Relaxed structures: P63/mmc MoSe2(0001) on R-3 CrGeTe3(0001)

4 cells of MoSe2(0001) on 1 of CrGeTe3(0001), with [2-1-10] along [2-1-10]; the film is strained by +3.9% and +3.9% in the plane and −2.0% along its normal. The learned potential PET-MAD placed the film on the substrate, for up to three pairs of terminations. DFT then relaxed up to 6 Å on each side of the interface, with the rest of the substrate held and the rest of the film rigid, and the same atoms of each slab alone.

The interface (8 Cr, 8 Ge, 16 Mo, 32 Se and 24 Te atoms), relaxed in r2SCAN+rVV10:
88
Lattice="6.8752 0 0 3.4376 5.9541 0 0 0 64" pbc="T T F"
Te 2.152 0.202 6.814
Te 5.625 1.763 6.814
Te 2.536 3.99 6.814
Ge 6.875 3.969 7.348
Cr 3.438 1.985 8.518
Cr 0 0 8.561
Ge 6.875 3.969 9.731
Te 4.688 0.222 10.266
Te 1.286 1.783 10.266
Te 4.339 3.949 10.266
Te 5.974 2.005 13.744
Te 9.027 4.171 13.744
Te 5.625 5.732 13.744
Ge 3.438 1.985 14.279
Cr 0 0 15.448
Cr 6.875 3.969 15.492
Ge 3.438 1.985 16.662
Te 7.777 1.964 17.197
Te 4.688 4.191 17.197
Te 8.161 5.753 17.197
Te 2.536 0.02 20.675
Te 5.59 2.186 20.675
Te 2.187 3.748 20.675
Ge 0 0 21.21
Cr 3.438 1.985 22.423
Cr 6.875 3.969 22.379
Ge 0 0 23.593
Te 8.126 2.207 24.127
Te 4.723 3.768 24.127
Te 7.777 5.934 24.127
Te 2.163 0.202 27.607
Te 5.618 1.772 27.607
Te 2.532 3.979 27.606
Ge 6.875 3.969 28.15
Cr 3.438 1.985 29.323
Cr 3.437 5.953 29.332
Ge 6.875 3.969 30.534
Te 4.709 0.218 31.054
Te 1.271 1.767 31.053
Te 4.335 3.965 31.059
Se 1.857 2.817 34.627
Se 5.298 2.797 34.621
Se 3.569 5.785 34.62
Se 6.995 5.776 34.626
Mo 3.572 1.812 36.235
Mo 7.014 1.813 36.239
Mo 5.283 4.785 36.24
Mo 8.726 4.795 36.24
Se 1.857 2.808 37.854
Se 5.291 2.8 37.853
Se 3.57 5.783 37.856
Se 7.002 5.782 37.854
Se 3.573 1.784 41.057
Se 7.011 1.784 41.057
Se 5.292 4.762 41.057
Se 8.729 4.762 41.057
Mo 1.854 2.777 42.678
Mo 5.292 2.777 42.678
Mo 3.573 5.754 42.678
Mo 7.011 5.754 42.678
Se 3.572 1.784 44.298
Se 7.01 1.784 44.298
Se 5.291 4.761 44.298
Se 8.729 4.761 44.298
Se 1.856 2.776 47.488
Se 5.294 2.776 47.488
Se 3.575 5.753 47.488
Se 7.013 5.753 47.488
Mo 3.575 1.783 49.109
Mo 7.013 1.783 49.109
Mo 5.294 4.76 49.109
Mo 8.732 4.76 49.109
Se 1.856 2.775 50.73
Se 5.293 2.775 50.73
Se 3.574 5.752 50.73
Se 7.012 5.752 50.73
Se 3.576 1.782 53.952
Se 7.014 1.782 53.952
Se 5.295 4.759 53.952
Se 8.732 4.759 53.952
Mo 1.858 2.776 55.561
Mo 5.296 2.776 55.561
Mo 3.577 5.753 55.561
Mo 7.015 5.753 55.561
Se 3.579 1.784 57.177
Se 7.016 1.784 57.177
Se 5.297 4.761 57.177
Se 8.735 4.761 57.177

The strained slab of P63/mmc MoSe2(0001) alone (16 Mo and 32 Se atoms), relaxed in r2SCAN+rVV10:
48
Lattice="6.8752 0 0 3.4376 5.9541 0 0 0 35.84" pbc="T T F"
Se 1.854 2.777 6.64
Se 5.291 2.777 6.64
Se 3.572 5.754 6.64
Se 7.01 5.754 6.64
Mo 3.572 1.784 8.254
Mo 7.01 1.784 8.254
Mo 5.291 4.761 8.254
Mo 8.729 4.761 8.254
Se 1.854 2.777 9.871
Se 5.291 2.777 9.871
Se 3.572 5.754 9.871
Se 7.01 5.754 9.871
Se 3.574 1.774 13.082
Se 7.011 1.774 13.082
Se 5.293 4.751 13.082
Se 8.73 4.751 13.082
Mo 1.855 2.766 14.703
Mo 5.293 2.766 14.703
Mo 3.574 5.744 14.703
Mo 7.011 5.744 14.703
Se 3.573 1.774 16.323
Se 7.011 1.774 16.323
Se 5.292 4.75 16.323
Se 8.73 4.75 16.323
Se 1.857 2.765 19.513
Se 5.295 2.765 19.513
Se 3.576 5.742 19.513
Se 7.014 5.742 19.513
Mo 3.576 1.772 21.134
Mo 7.014 1.772 21.134
Mo 5.295 4.75 21.134
Mo 8.732 4.75 21.134
Se 1.856 2.764 22.754
Se 5.294 2.764 22.754
Se 3.575 5.741 22.754
Se 7.013 5.741 22.754
Se 3.577 1.771 25.976
Se 7.015 1.771 25.976
Se 5.296 4.748 25.976
Se 8.733 4.748 25.976
Mo 1.859 2.765 27.586
Mo 5.297 2.765 27.586
Mo 3.578 5.742 27.586
Mo 7.016 5.742 27.586
Se 3.579 1.773 29.202
Se 7.017 1.773 29.202
Se 5.298 4.75 29.202
Se 8.736 4.75 29.202
